Relaxed surfaces of ZrTiCr2Ge2 (P21/m)

Miller indices refer to the conventional cell with roughly a = 6.7 Å, b = 3.7 Å, c = 7.9 Å, beta = 90.5°. A slab's termination, or an adsorbate's site, needn't be the most stable one. Unless it was free, the lattice is the bulk crystal's, which may come from another functional.

A (101) slab (12 Cr, 12 Ge, 6 Ti and 6 Zr atoms), relaxed in r2SCAN:
36
Lattice="3.6921 0 0 0 10.3138 0 0 0 29.1323" pbc="T T F"
Ge 0.923 0.711 7.397
Ti 2.769 2.541 7.916
Zr 0.923 8.333 8.091
Cr 2.769 5.923 8.482
Ge 0.923 4.167 8.796
Cr 2.769 10.308 9.075
Cr 0.923 1.774 9.822
Ge 2.769 7.981 10.108
Cr 0.923 6.274 10.363
Zr 2.769 3.889 10.943
Ti 0.923 9.367 11.347
Ge 2.769 1.015 11.395
Ge 0.923 5.046 12.609
Ti 2.769 7.026 12.679
Zr 0.923 2.152 13.074
Cr 2.769 10.111 13.627
Ge 0.923 8.412 13.947
Cr 2.769 4.272 14.19
Cr 0.923 6.045 14.94
Ge 2.769 1.905 15.184
Cr 0.923 0.206 15.503
Zr 2.769 8.165 16.056
Ti 0.923 3.291 16.451
Ge 2.769 5.271 16.521
Ge 0.923 9.302 17.735
Ti 2.769 0.95 17.783
Zr 0.923 6.428 18.187
Cr 2.769 4.043 18.768
Ge 0.923 2.336 19.022
Cr 2.769 8.543 19.309
Cr 0.923 0.009 20.055
Ge 2.769 6.15 20.334
Cr 0.923 4.394 20.648
Zr 2.769 1.984 21.039
Ti 0.923 7.776 21.214
Ge 2.769 9.606 21.733

A (11-2) slab (20 Cr, 20 Ge, 10 Ti and 10 Zr atoms), relaxed in r2SCAN:
60
Lattice="7.6123 0 0 -3.5222 10.251 0 0 0 26.3631" pbc="T T F"
Cr 5.52 1.002 7.531
Ge 3.761 2.828 7.456
Ge -0.648 5.242 7.652
Ti 1.391 3.505 8.154
Cr 1.495 6.505 8.186
Cr -1.005 7.696 8.173
Zr 3.872 8.78 8.16
Zr 4.3 5.455 8.356
Ge 1.16 9.041 8.453
Ti 2.767 0.645 8.623
Ge 0.227 1.205 8.689
Cr 6.102 3.158 8.797
Cr 3.723 2.937 10.043
Ge 2.145 4.902 10.112
Ge -2.46 7.294 10.215
Ti -0.43 5.508 10.402
Zr 5.587 0.588 10.477
Cr -0.312 8.61 10.561
Cr -2.747 9.809 10.667
Zr 2.49 7.58 10.778
Ti 0.883 2.574 10.962
Ge 2.927 0.814 11.225
Ge 5.956 3.249 11.348
Cr 4.373 5.222 11.403
Ge 0.297 6.965 12.456
Cr 1.922 5.033 12.591
Ge 3.359 9.37 12.67
Ti -2.219 7.607 12.889
Zr 3.783 2.67 13.054
Cr 1.373 0.43 13.199
Cr 6.63 1.584 13.164
Zr 0.697 9.596 13.309
Ti -0.913 4.659 13.474
Ge 1.121 2.895 13.693
Cr 2.558 7.233 13.772
Ge 4.184 5.301 13.907
Cr 0.107 7.044 14.96
Ge -1.476 9.016 15.015
Ge 5.076 1.2 15.138
Ti 3.597 9.691 15.401
Zr 1.991 4.685 15.585
Cr -0.385 2.457 15.696
Cr 4.792 3.655 15.802
Zr 2.416 1.427 15.886
Ti 4.911 6.758 15.961
Ge -0.672 4.971 16.147
Ge 2.335 7.364 16.251
Cr 0.757 9.328 16.32
Cr -1.621 9.107 17.566
Ge 0.164 0.809 17.674
Ti 5.235 1.369 17.74
Ge 3.321 3.225 17.91
Zr 0.181 6.81 18.007
Zr 0.608 3.486 18.203
Cr 5.485 4.569 18.19
Cr 2.985 5.76 18.177
Ti 3.09 8.76 18.21
Ge 5.129 7.024 18.711
Cr 2.483 1.012 18.832
Ge 0.719 9.437 18.907

A (10-1) slab (12 Cr, 12 Ge, 6 Ti and 6 Zr atoms), relaxed in r2SCAN:
36
Lattice="3.6921 0 0 0 10.4009 0 0 0 29.1137" pbc="T T F"
Ge 0.923 6.354 7.455
Zr 2.769 4.341 7.75
Ti 0.923 8.899 8.233
Cr 2.769 1.048 8.475
Ge 0.923 2.763 8.947
Cr 2.769 6.986 9.103
Cr 0.923 5.158 9.865
Ge 2.769 9.385 9.999
Cr 0.923 0.679 10.391
Ti 2.769 3.101 10.964
Zr 0.923 7.906 11.37
Ge 2.769 5.812 11.466
Ge 0.923 2.075 12.56
Zr 2.769 10.365 12.703
Ti 0.923 4.8 13.046
Cr 2.769 7.201 13.638
Ge 0.923 8.9 14.1
Cr 2.769 2.69 14.182
Cr 0.923 0.896 14.932
Ge 2.769 5.087 15.014
Cr 0.923 6.786 15.476
Ti 2.769 9.186 16.068
Zr 0.923 3.622 16.411
Ge 2.769 1.51 16.554
Ge 0.923 8.174 17.647
Zr 2.769 6.08 17.744
Ti 0.923 0.485 18.15
Cr 2.769 2.906 18.723
Ge 0.923 4.602 19.114
Cr 2.769 8.828 19.249
Cr 0.923 7.001 20.011
Ge 2.769 0.822 20.167
Cr 0.923 2.538 20.639
Ti 2.769 5.088 20.881
Zr 0.923 9.646 21.364
Ge 2.769 7.633 21.659

A (112) slab (20 Cr, 20 Ge, 10 Ti and 10 Zr atoms), relaxed in r2SCAN:
60
Lattice="7.6123 0 0 3.6408 10.2095 0 0 0 26.4121" pbc="T T F"
Ge 8.169 9.279 7.409
Cr 6.174 1.036 7.53
Ge 3.445 6.902 7.548
Zr 5.613 8.658 7.938
Cr 3.197 4.458 8.236
Cr 5.731 5.701 8.16
Ti 8.069 3.424 8.359
Ti 8.594 6.847 8.453
Zr 3.396 1.41 8.557
Ge 5.471 3.231 8.611
Ge 0.756 0.826 8.735
Cr 10.343 9.053 8.831
Cr 7.984 9.291 10.029
Ge 6.47 7.254 10.057
Ge 9.275 4.945 10.166
Zr 3.808 6.707 10.389
Ti 6.276 1.457 10.53
Cr 1.483 2.473 10.621
Cr 3.942 3.651 10.638
Ti 6.728 4.647 10.784
Zr 5.17 9.678 11.029
Ge 3.73 1.218 11.292
Cr 8.603 7.048 11.401
Ge 10.116 9.096 11.374
Ge 4.7 5.197 12.502
Ge 7.504 2.846 12.568
Cr 6.206 7.251 12.572
Zr 2.051 4.621 12.889
Ti 8.075 9.617 13.093
Cr 7.293 0.418 13.225
Cr 2.11 1.614 13.187
Ti 4.969 2.624 13.319
Zr 3.381 7.62 13.523
Cr 6.838 4.99 13.84
Ge 5.54 9.395 13.844
Ge 8.343 7.044 13.91
Ge 2.928 3.145 15.038
Cr 4.44 5.193 15.011
Ge 5.673 0.814 15.12
Zr 7.874 2.563 15.383
Ti 6.316 7.594 15.628
Cr 9.101 8.59 15.774
Cr 3.949 9.768 15.791
Ti 3.127 0.575 15.882
Zr 9.236 5.534 16.023
Ge 3.769 7.296 16.246
Cr 5.06 2.95 16.383
Ge 6.574 4.988 16.355
Cr 2.7 3.188 17.582
Ge 1.034 1.205 17.677
Ge 7.573 9.01 17.801
Zr 6.007 0.621 17.855
Ti 4.45 5.394 17.959
Ti 4.975 8.817 18.053
Cr 9.847 7.783 18.176
Cr 7.313 6.54 18.252
Zr 7.431 3.583 18.474
Cr 3.229 0.996 18.883
Ge 1.986 5.339 18.864
Ge 4.875 2.962 19.003

A (111) slab (16 Cr, 16 Ge, 8 Ti and 8 Zr atoms), relaxed in r2SCAN:
48
Lattice="7.6123 0 0 1.85 8.554 0 0 0 26.605" pbc="T T F"
Cr 9.17 8.501 7.63
Cr 4.452 5.178 7.94
Ti 6.448 7.495 8.059
Ge 2.82 3.24 8.325
Ge 3.867 7.654 8.332
Zr 1.697 5.791 8.751
Zr 7.903 2.728 9.023
Ge 5.623 1.106 9.074
Ge 6.669 5.2 9.141
Cr 4.937 3.42 9.806
Ti 3.09 1.01 9.935
Cr 2.168 8.515 10.104
Cr 7.359 7.385 10.442
Ti 4.554 6.367 10.64
Cr 2.618 3.944 10.852
Ge 2 6.369 11.422
Ge 1.096 1.986 11.458
Zr 7.428 4.592 11.697
Zr 6.044 1.542 11.897
Ge 4.762 4.151 12.216
Ge 5.745 8.321 12.156
Cr 3.248 2.183 12.755
Ti 3.225 8.31 12.945
Cr 7.976 7.314 13.106
Cr 5.576 6.175 13.5
Ti 2.715 5.179 13.66
Cr 0.842 2.752 13.85
Ge 6.94 0.784 14.389
Ge 7.807 5.168 14.449
Zr 5.658 3.393 14.708
Zr 4.274 0.343 14.908
Ge 2.994 2.948 15.146
Ge 3.94 7.121 15.183
Cr 1.472 0.992 15.753
Ti 8.998 7.122 15.965
Cr 6.194 6.104 16.163
Cr 3.771 4.974 16.5
Ti 1 3.925 16.67
Cr 6.765 1.515 16.799
Ge 6.079 3.829 17.531
Ge 6.884 8.289 17.464
Zr 3.8 2.207 17.582
Zr 4.243 7.699 17.854
Ge 1.27 1.696 18.28
Ge 2.073 5.836 18.272
Ti 7.105 5.994 18.546
Cr 9.1 8.311 18.666
Cr 4.382 4.988 18.974

A (110) slab (16 Cr, 16 Ge, 8 Ti and 8 Zr atoms), relaxed in r2SCAN with the first 18 atoms held:
48
Lattice="7.6123 0 0 0.0593 7.9346 0 0 0 27.6712" pbc="T T F"
Ge 2.904 2.817 11.457
Cr 7.36 7.473 11.798
Zr 0.241 2.599 12.093
Ti 4.517 6.604 12.336
Cr 5.031 3.514 12.635
Ge 5.684 1.062 13.006
Ge 1.988 6.873 13.044
Cr 2.64 4.421 13.415
Ti 3.155 1.331 13.714
Zr 7.43 5.336 13.957
Cr 0.312 0.461 14.252
Ge 4.768 5.118 14.593
Ge 1.113 2.83 14.686
Cr 5.569 7.487 15.027
Zr 6.063 2.612 15.321
Ti 2.726 6.617 15.565
Cr 3.241 3.527 15.863
Ge 3.893 1.075 16.235
Zr 3.443 5.318 7.717
Cr 3.987 0.458 7.837
Ge 0.765 5.113 8.019
Ge 4.643 2.888 8.132
Cr 1.663 7.489 8.606
Zr 2.046 2.656 8.916
Cr 6.79 3.585 9.309
Ti 6.439 6.535 9.256
Ge 7.43 1.05 9.635
Ge 3.876 6.891 9.857
Cr 4.431 4.419 10.197
Ti 4.962 1.395 10.486
Zr 1.639 5.326 10.723
Cr 2.078 0.447 11.012
Ge 6.569 5.068 11.392
Ge 0.195 6.885 16.225
Cr 0.906 4.45 16.637
Ti 1.344 1.325 16.923
Zr 5.639 5.392 17.191
Cr 6.163 0.49 17.459
Ge 6.88 2.897 17.849
Ge 3.034 5.094 17.991
Cr 3.837 7.526 18.326
Zr 4.22 2.563 18.508
Ti 0.95 6.737 18.648
Cr 1.389 3.498 19.062
Ge 2.119 1.055 19.559
Ge 6.111 6.94 19.556
Ti 7.219 1.307 19.808
Cr 6.69 4.457 19.865

A (102) slab (16 Cr, 16 Ge, 8 Ti and 8 Zr atoms, net moment 0.8 μB), relaxed in r2SCAN with the first 19 atoms held:
48
Lattice="3.6921 0 0 0 15.4408 0 0 0 28.2118" pbc="T T F"
Zr 2.769 8.19 11.723
Cr 2.769 14.93 12.194
Ti 2.769 11.703 12.342
Ge 2.769 1.998 12.992
Ge 0.923 9.81 12.95
Ge 2.769 5.631 13.114
Ge 0.923 13.442 13.073
Ti 0.923 3.738 13.723
Cr 0.923 0.511 13.87
Zr 0.923 7.251 14.342
Cr 2.769 9.61 14.691
Cr 0.923 11.542 14.795
Zr 2.769 13.901 15.144
Cr 2.769 5.2 15.615
Ti 2.769 1.973 15.762
Ge 0.923 0.08 16.371
Ge 2.769 7.709 16.413
Ge 0.923 3.712 16.494
Ge 2.769 11.341 16.535
Zr 0.923 11.546 7.614
Cr 0.923 0.068 7.927
Cr 2.769 13.63 7.881
Zr 2.769 2.379 8.368
Cr 2.769 9.323 8.724
Ti 2.769 5.987 9.291
Ge 0.923 4.09 9.372
Ge 0.923 7.776 9.607
Ge 2.769 11.77 9.639
Ge 2.769 15.37 9.716
Ti 0.923 13.488 10.331
Cr 0.923 10.263 10.42
Zr 0.923 1.563 10.913
Cr 2.769 3.896 11.261
Cr 0.923 5.807 11.348
Ti 0.923 9.442 17.088
Cr 0.923 6.224 17.239
Zr 0.923 12.962 17.747
Cr 2.769 15.308 18.1
Cr 0.923 1.815 18.218
Zr 2.769 4.205 18.645
Ti 2.769 7.678 19.103
Cr 2.769 10.848 19.082
Ge 0.923 5.885 19.746
Ge 0.923 9.343 19.839
Ge 2.769 13.412 19.89
Ge 2.769 1.699 20.022
Ti 0.923 15.242 20.172
Cr 0.923 11.833 20.663
